Relaxed point defects in Sr3Ta2O8 (C2/c)

Each is one defect in a periodic cell, named by the atoms that it adds and removes. Nearby atoms may have rearranged, and its site needn't be the most stable one. Unless it was free, the lattice is the bulk crystal's, which may come from another functional.

One O vacancy (O47Sr18Ta12, charge +2), loosely relaxed in r2SCAN:
77
Lattice="3.5778 0 -8.9168 -9.8815 0 0.1468 -4.9408 13.6231 0.0734" pbc="T T T"
Sr -4.473 0.476 -8.756
Sr -3.161 4.035 -8.805
Sr -4.504 9.614 -8.791
O -0.887 2.983 -8.683
O -0.891 12.054 -8.666
O -6.003 7.52 -8.546
O -2.156 8.646 -8.064
O -7.071 13.218 -7.998
Ta -1.136 1.337 -7.774
Ta -1.156 10.414 -7.771
O -3.103 1.944 -7.477
Ta -5.975 5.955 -7.549
O -3.11 11.01 -7.463
O -7.681 5.064 -7.265
O 0.598 0.888 -7.084
O -4.294 5.396 -6.955
O -9.31 9.881 -6.978
Sr -2.189 6.767 -6.586
Sr -7.184 11.272 -6.55
Sr -7.207 2.279 -6.54
O -5.121 0.876 -6.2
O -0.104 5.434 -6.216
O -5.084 9.85 -6.174
O -1.431 1.924 -5.798
O -6.461 6.603 -5.76
O -11.291 10.95 -5.648
Ta -3.398 1.325 -5.491
Ta -3.383 10.373 -5.487
Ta -8.302 5.698 -5.283
O -2.369 8.631 -5.131
O -7.342 13.199 -5.123
O -7.124 4.078 -4.945
Sr -0.027 0.439 -4.558
O -3.634 2.97 -4.58
O -3.626 12.011 -4.601
Sr -1.381 4.033 -4.469
O -8.578 7.374 -4.446
Sr -4.92 5.091 -4.312
Sr -6.309 8.659 -4.263
Sr -9.881 9.564 -4.315
Sr -11.206 13.103 -4.302
O -7.568 1.569 -4.165
O -2.662 6.162 -4.183
O -7.613 10.724 -4.142
O -3.959 0.474 -3.645
O -3.937 9.557 -3.608
O -8.854 4.884 -3.485
Ta -2.94 7.813 -3.304
O 0.05 2.542 -3.163
Ta -7.73 3.162 -3.22
Ta -7.871 12.362 -3.241
O -4.89 7.211 -2.981
O -9.824 11.738 -2.927
O -6.166 12.906 -2.563
O -6.071 3.71 -2.495
O -11.101 8.301 -2.452
Sr -4.014 2.352 -2.173
Sr -4.085 11.517 -2.19
Sr -9.093 6.85 -2.048
O -1.941 3.79 -1.804
O -6.96 8.199 -1.674
O -11.814 12.857 -1.635
O -8.116 2.666 -1.291
O -3.226 7.222 -1.268
O -8.124 11.767 -1.265
Ta -10.11 3.135 -1.192
Ta -5.214 7.803 -0.995
Ta -10.088 12.38 -0.967
O -4.248 9.585 -0.752
O -4.141 0.488 -0.705
O -9.44 4.788 -0.318
O -5.447 6.157 -0.086
O -10.426 1.763 -0.003
Sr -3.21 5.078 -0.033
Sr -11.748 8.843 -0.029
O -10.319 10.757 -0.038
Sr -6.753 13.16 0.088

One O vacancy (O47Sr18Ta12, charge +1, atomic moments summing to 0.5 μB), loosely relaxed in r2SCAN:
77
Lattice="3.5778 0 -8.9168 -9.8815 0 0.1468 -4.9408 13.6231 0.0734" pbc="T T T"
Sr 0.406 5.108 -8.851
Sr -4.491 0.496 -8.761
Sr -4.512 9.596 -8.792
O -0.885 2.988 -8.676
O -0.917 12.068 -8.683
O -5.975 7.501 -8.582
O -2.151 8.656 -8.063
O -7.078 13.215 -7.999
Ta -1.145 1.346 -7.774
Ta -1.164 10.429 -7.776
Ta -5.957 5.935 -7.56
O -3.109 1.946 -7.475
O -3.12 11.018 -7.467
O -7.531 4.831 -7.304
O 0.583 0.883 -7.086
O -4.252 5.41 -6.988
O -9.314 9.956 -6.971
Sr -2.126 6.753 -6.583
Sr -7.225 2.331 -6.53
Sr -7.183 11.276 -6.549
O -5.128 0.881 -6.19
O -0.126 5.254 -6.237
O -5.089 9.863 -6.175
O -1.443 1.913 -5.793
O -6.387 6.58 -5.766
O -11.306 10.97 -5.646
Ta -3.407 1.333 -5.484
Ta -3.384 10.376 -5.484
Ta -8.306 5.757 -5.409
O -2.369 8.638 -5.144
O -7.361 13.194 -5.118
O -7.138 4.135 -4.924
O -3.645 2.974 -4.575
O -3.634 12.018 -4.597
Sr -0.031 0.447 -4.55
Sr -1.367 4.03 -4.448
O -8.562 7.372 -4.42
Sr -4.932 5.102 -4.317
Sr -6.32 8.633 -4.283
Sr -9.883 9.553 -4.332
Sr -11.224 13.133 -4.291
O -7.609 1.602 -4.182
O -2.651 6.17 -4.182
O -7.619 10.721 -4.138
O -3.956 0.489 -3.631
O -3.934 9.563 -3.613
O -8.928 4.85 -3.462
Ta -2.933 7.816 -3.3
Ta -7.764 3.214 -3.231
Ta -7.883 12.362 -3.242
O 0.004 2.497 -3.126
O -4.89 7.223 -2.986
O -9.833 11.747 -2.932
O -6.174 12.888 -2.562
O -6.093 3.745 -2.487
O -11.1 8.312 -2.451
Sr -4.025 2.386 -2.161
Sr -4.078 11.509 -2.188
Sr -9.082 6.826 -2.065
O -1.946 3.805 -1.752
O -6.945 8.222 -1.677
O -11.824 12.856 -1.635
O -8.112 2.632 -1.3
O -3.22 7.226 -1.289
O -8.142 11.769 -1.258
Ta -10.106 3.145 -1.177
Ta -5.206 7.809 -1.003
Ta -10.103 12.374 -0.961
O -4.162 0.496 -0.71
O -4.229 9.587 -0.74
O -9.353 4.795 -0.369
O -5.43 6.169 -0.092
O -10.414 1.766 0.017
O -10.34 10.746 -0.042
Sr -6.737 4.047 0.082
Sr -11.745 8.772 0.054
Sr -6.767 13.179 0.085

One Sr vacancy (O48Sr17Ta12, charge -2), relaxed in r2SCAN:
77
Lattice="3.5778 0 -8.9168 -9.8815 0 0.1468 -4.9408 13.6231 0.0734" pbc="T T T"
Sr 0.482 4.966 -8.795
Sr -4.503 9.588 -8.788
Sr -4.574 0.533 -8.723
O -0.861 2.909 -8.662
O -0.912 12.007 -8.672
Sr -3.187 13.216 -8.736
O -5.847 7.499 -8.6
O -7.076 4.138 -8.055
O -2.134 8.622 -8.068
O -7.188 13.174 -8.042
Ta -1.193 1.264 -7.771
Ta -1.142 10.382 -7.763
Ta -6.083 5.826 -7.708
O -3.108 1.933 -7.447
O -8.045 6.459 -7.376
O -3.1 10.964 -7.45
O 0.344 0.485 -7.042
O -4.353 5.365 -6.999
O -9.299 9.896 -6.929
Sr -2.258 6.702 -6.617
Sr -7.198 11.306 -6.544
O -4.853 0.481 -6.195
O -0.162 5.365 -6.235
O -5.098 9.896 -6.159
O -1.404 1.934 -5.789
O -6.352 6.459 -5.712
O -11.297 10.964 -5.639
Ta -3.319 1.264 -5.464
Ta -3.375 10.382 -5.472
Ta -8.314 5.826 -5.38
O -2.383 8.622 -5.167
O -7.322 4.138 -5.035
O -7.205 13.174 -5.044
O -3.653 2.909 -4.574
O -3.603 12.007 -4.563
Sr 0.061 0.533 -4.515
O -8.55 7.499 -4.489
Sr -1.337 4.054 -4.392
Sr -4.998 4.965 -4.441
Sr -11.208 13.216 -4.353
Sr -6.287 8.588 -4.335
Sr -9.895 9.588 -4.299
O -2.694 6.147 -4.214
O -7.62 10.694 -4.127
O -7.563 1.592 -4.008
O -3.858 0.461 -3.577
O -3.936 9.532 -3.611
O -8.938 5.04 -3.538
Ta -7.857 3.248 -3.25
Ta -2.94 7.774 -3.304
Ta -7.827 12.341 -3.201
O 0.07 2.672 -3.096
O -4.895 7.18 -2.994
O -9.834 11.76 -2.937
O -6.151 3.777 -2.51
O -11.106 8.293 -2.474
O -6.112 12.807 -2.526
Sr -4.047 2.398 -2.16
Sr -4.046 11.472 -2.159
Sr -8.987 6.92 -2.086
O -1.943 3.775 -1.809
O -6.869 8.294 -1.697
O -11.862 12.806 -1.642
O -3.199 7.181 -1.324
O -8.162 2.674 -1.222
O -8.14 11.76 -1.233
Ta -5.155 7.774 -1.014
Ta -10.146 12.341 -0.969
Ta -10.116 3.249 -0.922
O -4.234 0.462 -0.742
O -4.158 9.532 -0.707
O -9.035 5.041 -0.632
O -0.528 1.592 -0.311
O -5.4 6.147 -0.103
O -10.356 10.694 -0.043
Sr -6.753 4.054 0.075
Sr -11.688 8.588 0.164

One Sr vacancy (O48Sr17Ta12, charge -1, atomic moments summing to 0.9 μB), loosely relaxed in r2SCAN:
77
Lattice="3.5778 0 -8.9168 -9.8815 0 0.1468 -4.9408 13.6231 0.0734" pbc="T T T"
Sr 0.461 4.98 -8.806
Sr -4.501 9.592 -8.79
Sr -4.579 0.515 -8.721
O -0.878 2.912 -8.67
O -0.908 12.005 -8.671
Sr -3.181 13.199 -8.732
O -5.847 7.486 -8.603
O -7.077 4.143 -8.051
O -2.139 8.622 -8.072
O -7.199 13.192 -8.041
Ta -1.182 1.253 -7.79
Ta -1.141 10.379 -7.762
Ta -6.076 5.836 -7.701
O -3.11 1.949 -7.421
O -8.038 6.466 -7.365
O -3.102 10.963 -7.449
O 0.347 0.496 -7.037
O -4.359 5.369 -6.993
O -9.3 9.888 -6.929
Sr -2.258 6.716 -6.617
Sr -7.199 11.305 -6.544
O -4.859 0.492 -6.199
O -0.156 5.368 -6.242
O -5.098 9.888 -6.159
O -1.404 1.949 -5.815
O -6.358 6.466 -5.723
O -11.296 10.963 -5.639
Ta -3.375 10.379 -5.473
Ta -3.331 1.252 -5.445
Ta -8.321 5.836 -5.387
O -2.378 8.622 -5.163
O -7.321 4.143 -5.038
O -7.195 13.192 -5.046
O -3.636 2.911 -4.566
O -3.606 12.005 -4.564
Sr 0.065 0.515 -4.515
O -8.551 7.487 -4.485
Sr -1.343 4.065 -4.388
Sr -4.976 4.979 -4.43
Sr -11.213 13.2 -4.356
Sr -6.282 8.607 -4.315
Sr -9.897 9.594 -4.298
O -2.689 6.145 -4.217
O -7.616 10.704 -4.126
O -7.565 1.594 -4.023
O -3.869 0.457 -3.579
O -3.936 9.527 -3.609
O -8.92 5.017 -3.539
Ta -2.937 7.774 -3.303
Ta -7.845 3.236 -3.245
Ta -7.826 12.34 -3.194
O 0.068 2.662 -3.086
O -4.894 7.174 -2.996
O -9.837 11.758 -2.932
O -6.148 3.773 -2.517
O -11.103 8.286 -2.472
O -6.113 12.819 -2.526
Sr -4.046 2.389 -2.159
Sr -4.046 11.468 -2.159
Sr -8.987 6.921 -2.086
O -1.944 3.773 -1.802
O -6.872 8.287 -1.699
O -11.86 12.818 -1.643
O -3.2 7.175 -1.321
O -8.16 2.663 -1.233
O -8.137 11.758 -1.238
Ta -5.157 7.774 -1.015
Ta -10.147 12.34 -0.976
Ta -10.128 3.237 -0.927
O -4.221 0.457 -0.74
O -4.158 9.528 -0.709
O -9.053 5.018 -0.631
O -0.527 1.594 -0.295
O -5.404 6.145 -0.1
O -10.358 10.704 -0.044
Sr -6.749 4.065 0.07
Sr -11.693 8.607 0.144

One Ta vacancy (O48Sr18Ta11, charge -5), loosely relaxed in r2SCAN:
77
Lattice="3.5778 0 -8.9168 -9.8815 0 0.1468 -4.9408 13.6231 0.0734" pbc="T T T"
Sr -4.55 0.529 -8.695
Sr -8.102 8.486 -8.683
Sr -4.594 9.44 -8.726
O -5.891 7.352 -8.571
O -0.918 12.017 -8.621
O -0.403 2.791 -8.488
O -7.212 4.041 -8.269
O -2.192 8.616 -8.01
O -7.101 13.088 -7.999
Ta -1.048 1.215 -7.751
Ta -1.195 10.366 -7.741
Ta -6.137 5.65 -7.577
O -2.955 1.905 -7.515
O -8.14 6.391 -7.509
O -3.156 10.946 -7.458
O 0.515 0.438 -7.06
O -9.356 9.875 -6.92
O -4.44 5.301 -6.783
Sr -7.567 2.339 -6.553
Sr -2.404 6.63 -6.602
Sr -7.25 11.237 -6.528
O -4.945 0.79 -6.205
O -0.268 5.541 -6.215
O -5.157 9.96 -6.125
O -7.005 4.568 -5.876
O -1.293 1.857 -5.794
O -6.43 6.893 -5.764
O -11.348 10.985 -5.629
Ta -3.266 1.325 -5.499
Ta -8.349 5.999 -5.459
Ta -3.428 10.401 -5.446
O -2.459 8.636 -5.155
O -7.274 13.143 -5.071
O -3.499 2.942 -4.609
O -7.72 1.4 -4.461
O -3.643 11.998 -4.505
Sr -1.114 4.093 -4.358
O -8.663 7.634 -4.444
Sr 0.058 0.575 -4.276
Sr -5.112 4.954 -4.259
Sr -11.231 13.288 -4.313
O -2.765 6.161 -4.18
Sr -6.393 8.644 -4.231
Sr -9.998 9.576 -4.228
O -7.74 10.708 -4.157
O -8.668 5.012 -3.855
O -3.873 0.476 -3.625
O -3.995 9.561 -3.591
Ta -3.023 7.779 -3.289
Ta -7.92 12.331 -3.22
O -4.975 7.227 -2.958
O -9.882 11.783 -2.912
O -0.865 2.258 -2.692
O -6.197 12.692 -2.484
O -11.196 8.309 -2.448
Sr -3.396 2.302 -2.126
Sr -9.301 6.532 -2.093
Sr -4.057 11.463 -2.128
O -4.87 4.064 -2.047
O -1.216 4.676 -1.994
O -6.972 8.294 -1.649
O -11.89 12.736 -1.559
O -3.294 7.294 -1.306
O -8.236 2.45 -1.19
O -8.212 11.646 -1.229
Ta -9.972 3.179 -0.993
Ta -5.262 7.794 -0.982
Ta -10.162 12.282 -0.908
O -4.217 0.41 -0.758
O -4.29 9.583 -0.688
Sr -6.543 3.924 -0.353
O -8.802 4.886 -0.419
Sr -3.122 5.046 -0.304
O -0.581 1.565 -0.073
O -5.492 6.192 -0.068
O -10.405 10.616 -0.018
Sr -6.752 13.085 0.067

One Ta vacancy (O48Sr18Ta11, charge -4, atomic moments summing to 0.8 μB), loosely relaxed in r2SCAN:
77
Lattice="3.5778 0 -8.9168 -9.8815 0 0.1468 -4.9408 13.6231 0.0734" pbc="T T T"
Sr -4.551 0.531 -8.701
Sr -8.095 8.48 -8.699
Sr -4.586 9.44 -8.728
O -5.86 7.337 -8.581
O -0.908 12.018 -8.611
O -0.397 2.788 -8.446
O -7.215 4.027 -8.288
O -2.198 8.626 -8.023
O -7.099 13.094 -7.985
Ta -1.041 1.216 -7.707
Ta -1.189 10.361 -7.735
Ta -6.115 5.643 -7.592
O -2.967 1.891 -7.497
O -8.11 6.387 -7.518
O -3.149 10.947 -7.443
O 0.553 0.481 -6.979
O -9.361 9.858 -6.902
O -4.414 5.266 -6.825
Sr -7.533 2.354 -6.643
Sr -2.404 6.64 -6.615
Sr -7.27 11.23 -6.527
O -0.257 5.521 -6.255
O -5.022 0.839 -6.172
O -5.157 9.994 -6.109
O -6.991 4.543 -5.895
O -1.321 1.859 -5.766
O -6.394 6.855 -5.762
O -11.337 11.014 -5.61
Ta -3.31 1.333 -5.487
Ta -8.348 5.987 -5.478
Ta -3.425 10.423 -5.433
O -2.462 8.655 -5.168
O -7.298 13.151 -5.064
O -3.516 2.942 -4.595
O -8.652 7.612 -4.461
O -3.618 12.044 -4.491
O -7.747 1.535 -4.376
Sr -1.143 4.095 -4.382
Sr -0.069 0.516 -4.26
Sr -5.102 4.968 -4.259
Sr -11.216 13.232 -4.279
O -2.753 6.171 -4.196
Sr -6.387 8.641 -4.247
Sr -9.994 9.551 -4.241
O -7.748 10.705 -4.156
O -8.667 4.985 -3.881
O -3.911 0.463 -3.614
O -3.982 9.585 -3.586
Ta -3.016 7.785 -3.298
Ta -7.934 12.315 -3.211
O -4.965 7.238 -2.971
O -9.896 11.769 -2.911
O -0.871 2.234 -2.731
O -11.185 8.294 -2.453
O -6.202 12.681 -2.486
Sr -3.398 2.31 -2.106
Sr -9.272 6.535 -2.105
Sr -4.035 11.464 -2.106
O -4.895 4.05 -2.037
O -1.224 4.649 -2.003
O -6.963 8.308 -1.666
O -11.867 12.795 -1.578
O -8.233 2.432 -1.269
O -3.292 7.291 -1.316
O -8.216 11.652 -1.229
Ta -9.977 3.164 -1.036
Ta -5.256 7.804 -0.991
Ta -10.155 12.296 -0.894
O -4.178 0.404 -0.708
O -4.26 9.583 -0.674
O -8.809 4.856 -0.443
Sr -6.559 3.919 -0.327
Sr -3.139 5.056 -0.28
O -0.572 1.553 -0.101
O -5.498 6.2 -0.084
O -10.416 10.629 -0.019
Sr -6.753 13.069 0.089

One interstitial O atom (O49Sr18Ta12, charge -2), loosely relaxed in r2SCAN:
79
Lattice="3.5778 0 -8.9168 -9.8815 0 0.1468 -4.9408 13.6231 0.0734" pbc="T T T"
Sr -3.174 13.141 -8.814
Sr -4.424 0.551 -8.739
Sr 0.402 4.846 -8.668
O -5.784 7.497 -8.609
O -10.716 12.024 -8.509
O -2.109 8.638 -8.086
O -6.975 4.071 -8.001
O -7.198 13.076 -8.016
Ta -1.098 10.388 -7.767
Ta -6.066 5.844 -7.715
Ta -0.906 1.665 -7.612
O -3.054 10.958 -7.455
O -3.002 1.965 -7.395
O -7.998 6.417 -7.409
O 0.529 0.456 -6.991
O 0.259 3.023 -6.965
O -4.362 5.346 -7.012
O -9.28 9.849 -6.921
Sr -7.369 2.176 -6.564
Sr -2.327 6.752 -6.64
Sr -7.166 11.23 -6.556
O -5.094 0.777 -6.208
O -0.182 5.686 -6.182
O -5.035 9.874 -6.16
O -6.32 6.497 -5.729
O -1.472 1.759 -5.602
O -11.255 10.98 -5.638
Ta -3.396 1.26 -5.471
Ta -3.324 10.374 -5.472
Ta -8.291 5.917 -5.393
O -2.345 8.628 -5.163
O -7.309 4.144 -5.112
O -7.433 13.067 -5.083
O -3.665 2.927 -4.601
Sr -1.281 4.015 -4.609
O -3.561 11.982 -4.527
Sr 0.003 0.412 -4.447
Sr -4.962 5.013 -4.414
O -8.454 7.54 -4.448
Sr -6.216 8.616 -4.309
Sr -9.874 9.57 -4.302
O -2.672 6.129 -4.23
Sr -11.185 13.146 -4.236
O -7.613 1.624 -4.134
O -7.586 10.628 -4.107
O -3.944 0.442 -3.58
O -8.9 5.042 -3.589
O -3.883 9.519 -3.591
Ta -7.895 3.277 -3.273
Ta -2.908 7.748 -3.296
Ta -7.905 12.276 -3.223
O 0.026 2.698 -3.112
O -4.867 7.157 -2.999
O -9.806 11.673 -2.959
O -6.214 3.826 -2.59
O -6.146 12.742 -2.552
O -11.065 8.241 -2.477
Sr -4.082 2.366 -2.202
Sr -8.953 6.936 -2.098
Sr -3.984 11.467 -2.135
O -1.973 3.717 -1.737
O -6.833 8.303 -1.707
O -11.779 12.901 -1.655
O -8.171 2.647 -1.294
O -3.188 7.19 -1.325
O -8.18 11.784 -1.201
Ta -10.129 3.245 -0.966
Ta -5.127 7.776 -1.009
Ta -10.12 12.428 -0.799
O -9.131 5.037 -0.696
O -4.121 9.545 -0.702
O -4.121 0.531 -0.567
O -10.372 1.605 -0.068
O -4.748 3.009 -0.078
O -5.419 6.16 -0.103
O -10.338 10.661 -0.061
Sr -6.819 4.085 0.009
Sr -11.657 8.579 0.139
Sr -8.06 9.613 0.102

One interstitial Sr atom (O48Sr19Ta12, charge +2), loosely relaxed in r2SCAN:
79
Lattice="3.5778 0 -8.9168 -9.8815 0 0.1468 -4.9408 13.6231 0.0734" pbc="T T T"
Sr -4.473 9.608 -8.795
Sr -3.105 13.151 -8.762
O -6.708 1.732 -8.711
O -0.868 12.001 -8.662
O -0.731 2.89 -8.575
O -5.767 7.492 -8.607
O -2.123 8.61 -8.06
O -7.227 13.104 -8.05
O -7.128 4.155 -7.957
Ta -1.281 1.172 -7.864
Ta -6.096 5.902 -7.694
Ta -1.115 10.372 -7.749
O -3.125 1.94 -7.459
O -3.071 10.98 -7.463
O -8.03 6.512 -7.379
O 0.348 0.553 -7.123
O -4.455 5.136 -6.985
O -9.285 9.871 -6.913
Sr 1.123 2.816 -6.743
Sr -2.252 6.685 -6.627
Sr -5.548 2.831 -6.512
Sr -7.174 11.22 -6.549
O 0.014 5.109 -6.274
O -5.066 9.868 -6.183
O -4.815 0.556 -6.115
O -1.344 1.929 -5.781
O -6.304 6.495 -5.716
O -11.281 10.976 -5.633
Ta -3.355 10.371 -5.495
Ta -3.187 1.169 -5.37
Ta -8.241 5.886 -5.411
O -2.355 8.605 -5.189
O -7.202 4.141 -5.127
O -7.125 13.096 -5.042
O -3.729 2.892 -4.663
O -3.602 11.999 -4.58
O -8.575 7.477 -4.499
Sr 0.026 0.406 -4.412
O -7.653 1.719 -4.372
Sr -1.379 4.067 -4.325
Sr -6.247 8.639 -4.311
Sr -9.873 9.599 -4.313
Sr -11.246 13.151 -4.336
Sr -4.943 5.151 -4.229
O -2.656 6.148 -4.209
O -7.573 10.67 -4.076
O -8.788 4.975 -3.551
O -3.894 9.534 -3.625
O -3.68 0.495 -3.535
Ta -2.887 7.816 -3.319
Ta -7.852 3.233 -3.244
Ta -7.769 12.294 -3.154
O 0.078 2.628 -3.06
O -4.863 7.216 -2.99
O -9.786 11.801 -2.969
O -6.13 3.702 -2.54
O -11.06 8.295 -2.482
O -6.068 12.804 -2.458
Sr -4.015 2.395 -2.16
Sr -4.019 11.418 -2.163
Sr -8.961 6.926 -2.094
O -1.913 3.716 -1.779
O -6.859 8.298 -1.707
O -11.857 12.813 -1.72
O -8.127 2.631 -1.256
O -3.177 7.223 -1.335
O -8.139 11.8 -1.211
Ta -5.153 7.82 -1.009
Ta -10.155 12.301 -1.026
Ta -10.075 3.241 -0.933
O -4.358 0.494 -0.784
O -4.149 9.537 -0.697
O -9.137 4.985 -0.632
Sr -3.095 5.159 -0.078
O -5.383 6.153 -0.118
O -10.355 10.678 -0.102
Sr -6.649 4.065 -0.013
Sr -8.074 0.409 0.091
Sr -11.677 8.646 0.132

One interstitial Sr atom (O48Sr19Ta12, charge +1, atomic moments summing to 0.7 μB), loosely relaxed in r2SCAN:
79
Lattice="3.5778 0 -8.9168 -9.8815 0 0.1468 -4.9408 13.6231 0.0734" pbc="T T T"
Sr -4.478 9.615 -8.795
Sr -3.134 13.162 -8.755
O -6.713 1.723 -8.73
O -0.876 12.002 -8.665
O -5.776 7.495 -8.609
O -0.754 2.9 -8.537
O -2.117 8.612 -8.059
O -7.291 13.056 -8.087
O -7.123 4.146 -7.953
Ta -1.339 1.143 -7.767
Ta -1.115 10.378 -7.75
Ta -6.099 5.898 -7.697
O -3.193 2.054 -7.484
O -3.071 10.978 -7.46
O -8.034 6.505 -7.38
O 0.328 0.505 -7.086
O -4.456 5.159 -6.99
O -9.287 9.868 -6.917
Sr 1.076 2.801 -6.743
Sr -2.237 6.683 -6.623
Sr -5.526 2.806 -6.501
Sr -7.173 11.231 -6.549
O -0.003 5.155 -6.26
O -4.793 0.507 -6.155
O -5.06 9.867 -6.18
O -1.271 2.05 -5.758
O -6.308 6.498 -5.716
O -11.276 10.978 -5.637
Ta -3.127 1.143 -5.472
Ta -3.351 10.378 -5.494
Ta -8.244 5.892 -5.402
O -2.35 8.611 -5.186
O -7.217 4.141 -5.137
O -7.057 13.054 -5.009
O -3.706 2.903 -4.702
O -3.588 12.002 -4.578
O -8.568 7.49 -4.492
Sr 0.025 0.417 -4.41
O -7.641 1.719 -4.36
Sr -1.409 4.055 -4.32
Sr -6.246 8.64 -4.317
Sr -9.868 9.613 -4.305
Sr -11.212 13.163 -4.342
Sr -4.932 5.13 -4.247
O -2.66 6.161 -4.211
O -7.577 10.655 -4.078
O -3.653 0.475 -3.575
O -3.896 9.536 -3.624
O -8.775 4.99 -3.544
Ta -2.89 7.82 -3.317
Ta -7.848 3.238 -3.244
Ta -7.761 12.3 -3.164
O 0.079 2.644 -3.057
O -4.864 7.214 -2.99
O -9.777 11.797 -2.977
O -6.12 3.701 -2.552
O -11.062 8.298 -2.479
O -6.061 12.8 -2.434
Sr -4.02 2.344 -2.161
Sr -4.019 11.43 -2.163
Sr -8.961 6.932 -2.092
O -1.923 3.705 -1.77
O -6.86 8.298 -1.703
O -11.862 12.804 -1.745
O -8.125 2.644 -1.264
O -3.176 7.215 -1.335
O -8.146 11.795 -1.204
Ta -5.151 7.82 -1.01
Ta -10.162 12.302 -1.016
Ta -10.079 3.24 -0.934
O -4.383 0.472 -0.748
O -4.146 9.537 -0.702
O -9.15 4.993 -0.638
Sr -3.109 5.132 -0.07
O -5.381 6.161 -0.115
O -10.348 10.657 -0.102
Sr -6.627 4.054 -0.01
Sr -8.07 0.419 0.088
Sr -11.677 8.642 0.136

One interstitial Ta atom (O48Sr18Ta13, charge +5), loosely relaxed in r2SCAN:
79
Lattice="3.5778 0 -8.9168 -9.8815 0 0.1468 -4.9408 13.6231 0.0734" pbc="T T T"
Sr -2.933 4.038 -8.805
Sr -4.443 9.559 -8.726
Sr -3.077 13.164 -8.671
O -0.7 2.862 -8.475
O -10.724 12.057 -8.479
O -5.683 7.44 -8.394
O -7.335 13.009 -8.277
O -2.137 8.646 -8.077
Ta -1.305 0.945 -7.8
O -7.893 3.735 -7.709
Ta -6.283 5.853 -7.741
Ta -1.118 10.423 -7.739
O -3.037 1.843 -7.588
O -3.085 11.011 -7.452
O -4.676 4.952 -7.284
O -8.121 6.557 -7.311
O 0.588 1.032 -7.106
O -9.292 9.919 -6.889
Ta 0.491 3.002 -6.804
Sr -2.446 6.765 -6.687
Sr -7.191 11.264 -6.602
Sr -5.995 2.836 -6.398
O -0.118 4.954 -6.313
O -5.091 9.845 -6.187
O -1.763 0.02 -6.066
O -4.872 0.718 -6.024
O -1.19 2.44 -5.849
O -6.58 5.517 -5.643
O -11.308 11.011 -5.613
Ta -3.208 1.359 -5.536
Ta -3.393 10.417 -5.507
Ta -8.44 5.904 -5.393
O -2.352 8.652 -5.208
O -8.216 2.941 -5.124
O -3.774 2.991 -4.738
O -8.573 7.545 -4.594
O -3.711 12.058 -4.645
Sr 0.028 0.551 -4.403
O -2.716 6.208 -4.258
Sr -6.262 8.754 -4.263
Sr -9.87 9.679 -4.325
Sr -11.333 13.096 -4.338
Sr -1.47 4.164 -4.179
O -7.409 10.895 -4.148
Sr -4.902 5.159 -3.969
O -3.12 0.46 -3.805
O -8.628 5.001 -3.644
O -3.898 9.584 -3.638
Ta -2.878 7.89 -3.358
O -7.567 1.294 -3.181
Ta -7.948 3.082 -2.989
O -4.893 7.299 -3.029
O -9.667 12.027 -3.003
O -0.1 2.61 -2.92
Ta -7.662 12.275 -2.947
O -6.184 3.659 -2.54
O -11.02 8.284 -2.528
O -5.977 12.929 -2.404
Sr -4.196 2.13 -2.259
Sr -4.069 11.429 -2.178
Sr -8.976 6.92 -2.057
O -2.278 3.492 -1.817
O -11.844 12.531 -1.762
O -6.9 8.334 -1.73
O -3.202 7.32 -1.389
O -8.041 11.645 -1.18
O -8.386 3.213 -1.057
Ta -5.177 7.884 -1.025
Ta -10.163 12.173 -1.035
Ta -10.434 3.135 -0.935
O -4.187 0.331 -0.671
O -4.17 9.586 -0.683
O -10.193 5.126 -0.582
Sr -3.121 5.239 -0.277
Sr -8.086 0.451 -0.176
O -5.404 6.194 -0.159
O -10.281 10.558 -0.127
O -10.264 1.636 0.137
Sr -11.739 8.681 0.151

O in place of one Sr atom (O49Sr17Ta12, charge +2), loosely relaxed in r2SCAN:
78
Lattice="3.5778 0 -8.9168 -9.8815 0 0.1468 -4.9408 13.6231 0.0734" pbc="T T T"
Sr -4.575 0.472 -8.686
O -0.915 2.912 -8.683
Sr -3.146 4.049 -8.734
O -0.916 11.986 -8.674
Sr -3.178 13.172 -8.713
O -5.725 7.541 -8.523
O -2.176 8.654 -8.104
O -7.206 13.215 -8.024
Ta -1.179 1.249 -7.783
Ta -1.122 10.357 -7.768
O -6.907 3.805 -7.615
Ta -6.009 5.959 -7.627
O -3.128 1.964 -7.388
O -7.991 6.363 -7.443
O -3.107 10.986 -7.41
O 0.367 0.515 -7.036
O -4.32 5.418 -6.97
O -9.297 9.857 -6.933
Sr -2.259 6.796 -6.614
O -7.178 2.99 -6.522
Sr -7.195 11.294 -6.54
O -0.201 5.427 -6.26
O -4.873 0.515 -6.195
O -5.096 9.853 -6.148
O -1.378 1.965 -5.844
O -11.287 10.986 -5.673
O -6.41 6.344 -5.63
Ta -8.393 5.963 -5.45
Ta -3.39 10.356 -5.461
Ta -3.326 1.249 -5.448
O -7.521 3.801 -5.434
O -2.334 8.654 -5.125
O -7.181 13.214 -5.057
O -8.667 7.545 -4.554
O -3.596 11.984 -4.555
Sr 0.067 0.468 -4.542
O -3.592 2.911 -4.547
Sr -1.36 4.05 -4.492
Sr -4.87 5.029 -4.358
Sr -11.212 13.173 -4.371
Sr -6.285 8.635 -4.275
Sr -9.927 9.63 -4.258
O -2.643 6.155 -4.201
O -7.634 10.721 -4.132
O -7.56 1.514 -3.924
O -8.506 4.976 -3.695
O -3.91 0.419 -3.601
O -3.939 9.511 -3.593
Ta -2.913 7.783 -3.277
Ta -7.814 12.351 -3.199
O 0.03 2.719 -3.092
Ta -7.784 3.122 -3.119
O -4.878 7.168 -3.002
O -9.861 11.738 -2.884
O -6.079 3.726 -2.614
O -6.112 12.851 -2.54
O -11.067 8.251 -2.427
Sr -4.046 2.325 -2.157
Sr -4.042 11.464 -2.156
Sr -8.988 6.866 -2.079
O -2.013 3.724 -1.705
O -6.903 8.247 -1.736
O -11.857 12.851 -1.623
O -3.208 7.169 -1.307
O -8.11 11.736 -1.28
O -8.124 2.736 -1.222
Ta -10.189 3.118 -1.054
Ta -5.174 7.782 -1.032
Ta -10.155 12.351 -0.965
O -4.178 0.42 -0.714
O -4.149 9.512 -0.717
O -9.495 4.971 -0.459
O -0.527 1.516 -0.382
O -5.442 6.154 -0.108
Sr -3.215 5.031 0.046
O -10.334 10.721 -0.031
Sr -11.684 8.635 0.115
Sr -8.044 9.628 0.094
